Relaxed surfaces of CdZn7S8LiGaSe2 (P21)

Miller indices refer to the conventional cell with roughly a = 7.8 Å, b = 5.5 Å, c = 19.4 Å, beta = 90.0°. A slab's termination, or an adsorbate's site, needn't be the most stable one. Unless it was free, the lattice is the bulk crystal's, which may come from another functional.

A (001) slab (2 Cd, 2 Ga, 2 Li, 16 S, 4 Se and 14 Zn atoms), relaxed in r2SCAN with the first 16 atoms held:
40
Lattice="5.5065 0 0 0 7.7768 0 0 0 32.0719" pbc="T T F"
Zn 0.009 0.965 13.115
S 4.144 2.908 13.148
S 4.137 6.832 13.143
Zn 5.428 4.883 13.17
S 1.384 0.964 15.007
Zn 2.675 2.912 14.979
S 1.391 4.887 15.001
Zn 2.762 6.831 15.034
Zn 0.018 4.94 16.899
S 4.166 6.831 16.912
Zn 0.101 0.91 16.962
Se 4.132 2.909 16.964
S 1.462 0.972 18.841
Se 1.363 4.874 18.923
Zn 2.884 6.861 18.912
Ga 2.729 2.877 18.985
S 1.326 0.968 7.22
S 1.225 4.93 7.321
Li 2.64 6.849 7.47
Zn 2.167 2.934 7.694
Zn 0.175 0.885 9.144
Se 4.139 2.916 9.225
Ga 5.495 4.953 9.166
S 4.204 6.834 9.31
S 1.399 0.97 11.211
Se 1.378 4.882 11.203
Zn 2.838 6.894 11.197
Zn 2.782 2.847 11.252
Li 5.481 0.976 20.782
S 3.987 2.906 20.85
S 4.152 6.795 20.784
Zn 5.3 4.836 20.898
S 1.338 1.041 22.674
S 1.157 4.761 22.769
Zn 2.602 2.917 22.892
Cd 2.72 6.769 22.943
Zn 5.017 4.83 24.347
Cd 5.107 0.988 24.399
S 3.8 3.019 24.847
S 4.026 6.681 25.099

A (100) slab (4 Cd, 4 Ga, 4 Li, 32 S, 8 Se and 28 Zn atoms), relaxed in r2SCAN:
80
Lattice="5.5065 0 0 0 19.437 0 0 0 28.1262" pbc="T T F"
S 1.469 1.057 6.962
S 1.454 16.382 7.088
S 1.48 4.934 7.225
S 1.388 8.828 7.24
S 1.386 12.532 7.21
Li 0.131 2.92 7.347
Cd 0.199 18.519 7.52
Zn 0.456 6.843 7.717
Zn 0.426 14.518 7.684
Zn 0.268 10.682 7.828
Zn 2.501 1.026 8.97
S 3.981 2.914 9.14
Ga 2.672 4.75 9.101
Zn 2.706 12.556 9.092
Zn 2.522 16.62 9.11
Se 4.066 6.809 9.227
Zn 2.621 8.798 9.183
Se 4.062 14.586 9.231
S 3.866 18.495 9.224
S 4.053 10.658 9.32
S 1.149 0.953 10.926
Zn 5.277 2.812 11.084
Se 1.334 4.843 11.146
S 1.21 16.513 11.081
Zn 5.296 18.483 11.107
Zn 5.483 6.869 11.242
S 1.341 8.783 11.187
Se 1.337 12.637 11.179
Ga 5.437 14.655 11.241
Zn 5.402 10.63 11.256
Cd 2.616 0.994 13.035
S 4.031 18.367 12.979
S 4.162 3.015 13.063
Zn 2.848 4.848 13.11
S 4.117 6.857 13.118
Zn 2.726 8.745 13.095
S 4.077 10.661 13.149
S 4.166 14.525 13.127
Li 2.666 16.491 13.054
Zn 2.816 12.632 13.169
S 1.413 4.912 15
Zn 0.063 6.805 14.957
S 1.323 8.776 14.977
Zn 5.48 10.692 15.031
S 1.364 12.58 15.009
Zn 0.095 14.589 15.016
S 1.278 1.07 15.147
Li 5.419 2.946 15.072
S 1.409 16.422 15.063
Cd 5.369 18.443 15.091
Ga 2.684 4.782 16.885
Se 4.091 6.8 16.947
Zn 2.649 8.807 16.87
S 4.094 10.654 16.939
Zn 2.73 12.568 16.884
Zn 2.543 0.954 17.019
S 3.963 2.924 17.045
Se 4.087 14.594 16.981
Zn 2.524 16.625 17.042
S 3.902 18.484 17.2
S 1.299 8.779 18.806
S 1.113 0.942 18.902
Se 1.308 4.851 18.895
Zn 5.374 10.638 18.943
Se 1.312 12.628 18.899
Zn 5.275 2.817 19.016
Zn 5.459 6.881 19.034
Ga 5.425 14.687 19.025
S 1.228 16.523 18.986
Zn 5.254 18.411 19.156
Zn 3.021 8.755 20.298
Zn 3.179 4.919 20.442
Zn 3.209 12.594 20.409
Cd 2.952 0.918 20.606
Li 2.884 16.517 20.78
S 4.14 6.905 20.916
S 4.141 10.609 20.887
S 4.233 14.503 20.901
S 4.207 3.055 21.038
S 4.222 18.38 21.164

A (001) slab (2 Cd, 2 Ga, 2 Li, 16 S, 4 Se and 14 Zn atoms), relaxed in r2SCAN with the first 16 atoms held:
40
Lattice="5.5065 0 0 0 7.7768 0 0 0 31.952" pbc="T T F"
S 1.462 0.972 12.916
Se 1.363 4.874 12.999
Zn 2.884 6.861 12.987
Ga 2.729 2.877 13.06
S 4.201 6.801 14.812
Li 5.484 0.997 14.88
S 3.998 2.913 14.924
Zn 5.32 4.833 15.034
S 1.296 1.08 16.78
Zn 2.602 2.925 16.896
S 1.17 4.766 16.904
Cd 2.705 6.814 16.86
S 3.923 3.01 18.832
Zn 5.355 4.852 18.841
Cd 5.458 0.963 18.876
S 4.049 6.696 18.957
S 4.077 2.93 7.135
S 4.061 6.813 7.107
Zn 5.096 0.971 7.661
Zn 5.108 4.884 7.659
Zn 2.664 2.922 8.968
Zn 2.766 6.822 9.03
S 1.384 0.964 9.079
S 1.387 4.891 9.093
Se 4.108 2.906 11.022
Zn 0 4.939 11.001
S 4.149 6.835 10.972
Zn 0.096 0.913 11.054
Zn 2.561 2.948 20.689
S 1.23 4.864 20.834
Li 2.703 6.792 20.817
S 1.418 0.992 20.952
Se 4.127 2.908 22.719
Ga 5.488 4.908 22.731
Zn 0.143 0.923 22.836
S 4.218 6.817 22.77
Zn 2.487 6.868 24.206
Zn 2.345 2.856 24.285
S 1.351 0.931 24.847
Se 1.23 4.9 24.821

A (100) slab (4 Cd, 4 Ga, 4 Li, 32 S, 8 Se and 28 Zn atoms), relaxed in r2SCAN:
80
Lattice="5.5065 0 0 0 19.437 0 0 0 28.1792" pbc="T T F"
S 1.188 0.962 6.924
Se 1.444 4.913 7.06
S 1.192 16.45 7.066
Se 1.402 12.685 7.203
S 1.424 8.81 7.316
Zn 0.212 18.495 7.621
Zn 0.251 2.889 7.653
Zn 0.334 6.857 7.769
Ga 0.247 14.665 7.842
Zn 0.301 10.657 7.893
Cd 2.651 1.017 9.017
S 4.006 18.344 9.038
Zn 2.789 4.891 9.09
Li 2.644 16.481 9.077
S 4.127 3.053 9.188
Zn 2.73 8.744 9.225
S 4.117 6.869 9.274
Zn 2.769 12.618 9.279
S 4.069 10.684 9.35
S 4.117 14.527 9.352
S 1.419 4.934 11.105
Zn 0.055 6.81 11.126
S 1.385 16.404 11.138
S 1.285 1.059 11.162
Li 5.421 2.959 11.176
S 1.332 8.787 11.169
S 1.352 12.576 11.18
Cd 5.346 18.454 11.168
Zn 5.466 10.68 11.253
Zn 0.07 14.573 11.254
Ga 2.668 4.792 13
Zn 2.519 0.978 13.064
S 3.937 2.927 13.111
Se 4.07 6.814 13.1
Zn 2.625 8.806 13.087
S 4.075 10.654 13.14
Zn 2.717 12.557 13.061
Zn 2.485 16.627 13.128
Se 4.044 14.593 13.176
S 3.858 18.484 13.237
S 1.105 0.96 14.942
Se 1.29 4.852 15.004
S 1.322 8.791 15.04
Zn 5.238 2.818 15.051
Zn 5.47 6.888 15.118
Zn 5.378 10.638 15.092
Se 1.317 12.63 15.079
S 1.184 16.517 15.069
Zn 5.272 18.467 15.115
Ga 5.421 14.653 15.179
Zn 2.824 4.871 16.925
Zn 2.713 8.765 16.927
Cd 2.593 0.99 17.011
S 4.138 3.04 17.042
S 4.105 6.868 16.999
S 4.085 10.657 17.011
Li 2.668 16.485 17.003
S 4.038 18.386 17.017
Zn 2.808 12.634 17.054
S 4.172 14.511 17.074
S 1.364 4.918 18.827
S 1.316 8.76 18.829
Zn 0.016 6.827 18.9
S 1.364 12.575 18.905
Zn 5.483 10.701 18.954
S 1.374 16.392 18.991
S 1.253 1.1 19.142
Li 5.397 2.963 19.102
Zn 0.036 14.553 19.089
Cd 5.404 18.427 19.163
Ga 3 4.78 20.337
Zn 3.055 8.788 20.286
Zn 3.087 12.587 20.41
Zn 3.004 16.556 20.527
Zn 2.965 0.95 20.558
S 4.177 10.634 20.863
Se 4.155 6.76 20.977
S 3.945 2.995 21.113
Se 4.197 14.531 21.119
S 3.942 18.482 21.255

A (001) slab (2 Cd, 2 Ga, 2 Li, 16 S, 4 Se and 14 Zn atoms), relaxed in r2SCAN:
40
Lattice="5.5065 0 0 0 7.7768 0 0 0 32.0084" pbc="T T F"
S 1.365 0.946 7.109
S 1.387 4.908 7.127
Zn 2.327 2.917 7.635
Zn 2.478 6.828 7.694
Zn 0.068 4.939 9.026
Zn 0.162 0.916 9.091
Se 4.182 2.91 9.183
S 4.228 6.834 9.157
S 1.494 0.98 11.031
Se 1.39 4.868 11.114
Ga 2.77 2.879 11.215
Zn 2.912 6.861 11.158
Li 0.019 0.998 12.998
S 4.239 6.802 12.966
S 4.039 2.914 13.069
Zn 5.366 4.834 13.157
S 1.333 1.081 14.905
Zn 2.637 2.926 15.038
S 1.206 4.768 15.037
Cd 2.739 6.814 15.012
Cd 5.492 0.963 16.997
S 3.959 3.009 16.972
Zn 5.39 4.851 16.97
S 4.087 6.696 17.103
Zn 2.613 2.943 18.852
S 1.286 4.862 18.939
S 1.486 0.975 19.042
Li 2.772 6.779 19.011
Ga 0.017 4.898 20.794
Zn 0.159 0.915 20.851
Se 4.144 2.908 20.895
S 4.248 6.797 20.977
Se 1.429 4.867 22.825
S 1.475 0.943 22.852
Zn 2.915 6.86 22.917
Zn 2.821 2.838 22.983
Zn 5.232 0.948 24.314
Zn 5.08 4.86 24.373
S 4.141 2.869 24.882
S 4.118 6.831 24.899

A (001) slab (4 Cd, 4 Ga, 4 Li, 32 S, 8 Se and 28 Zn atoms), relaxed in r2SCAN with the first 44 atoms held:
80
Lattice="5.5065 0 0 0 7.7768 0 0 0 51.5088" pbc="T T F"
Zn 0.018 4.94 16.899
S 4.166 6.831 16.912
Zn 0.101 0.91 16.962
Se 4.132 2.909 16.964
S 1.462 0.972 18.841
Se 1.363 4.874 18.923
Zn 2.884 6.861 18.912
Ga 2.729 2.877 18.985
S 4.201 6.801 20.736
Li 5.484 0.997 20.805
S 3.998 2.913 20.849
Zn 5.32 4.833 20.959
S 1.296 1.08 22.704
Zn 2.602 2.925 22.821
S 1.17 4.766 22.829
Cd 2.705 6.814 22.785
Cd 5.458 0.963 24.801
S 3.923 3.01 24.757
Zn 5.355 4.852 24.765
S 4.049 6.696 24.882
Zn 2.567 2.944 26.627
S 1.244 4.864 26.737
S 1.448 0.976 26.85
Li 2.731 6.78 26.781
Ga 5.482 4.9 28.601
Zn 0.131 0.916 28.674
Se 4.116 2.903 28.663
S 4.215 6.805 28.745
Se 1.379 4.868 30.622
Zn 2.854 6.867 30.624
S 1.413 0.946 30.674
Zn 2.771 2.836 30.687
Zn 0.009 0.946 32.552
S 4.144 2.89 32.585
Zn 5.428 4.865 32.607
S 4.137 6.813 32.579
S 1.384 0.945 34.444
Zn 2.675 2.894 34.416
S 1.391 4.869 34.438
Zn 2.762 6.812 34.471
Zn 0.018 4.922 36.336
S 4.166 6.812 36.349
Zn 0.101 0.892 36.399
Se 4.132 2.891 36.401
S 1.33 0.969 7.215
S 1.232 4.929 7.325
Li 2.643 6.849 7.471
Zn 2.174 2.932 7.695
Zn 0.179 0.888 9.137
Se 4.144 2.917 9.228
Ga 5.501 4.954 9.169
S 4.209 6.835 9.31
S 1.407 0.973 11.202
Se 1.378 4.884 11.211
Zn 2.841 6.892 11.195
Zn 2.79 2.854 11.258
Zn 0.016 0.966 13.094
S 4.139 6.836 13.139
S 4.148 2.908 13.157
Zn 5.427 4.885 13.184
S 1.381 0.964 14.999
Zn 2.672 2.91 14.982
S 1.395 4.89 15.009
Zn 2.764 6.836 15.033
S 1.467 0.95 38.271
Se 1.382 4.858 38.34
Ga 2.738 2.85 38.428
Zn 2.901 6.851 38.375
Li 5.5 0.959 40.218
S 4.176 6.775 40.231
S 4.004 2.888 40.286
Zn 5.327 4.814 40.319
S 1.36 1.02 42.108
S 1.177 4.737 42.199
Zn 2.624 2.897 42.329
Cd 2.737 6.745 42.384
Cd 5.129 0.967 43.832
Zn 5.037 4.807 43.778
S 3.821 2.997 44.282
S 4.051 6.659 44.535
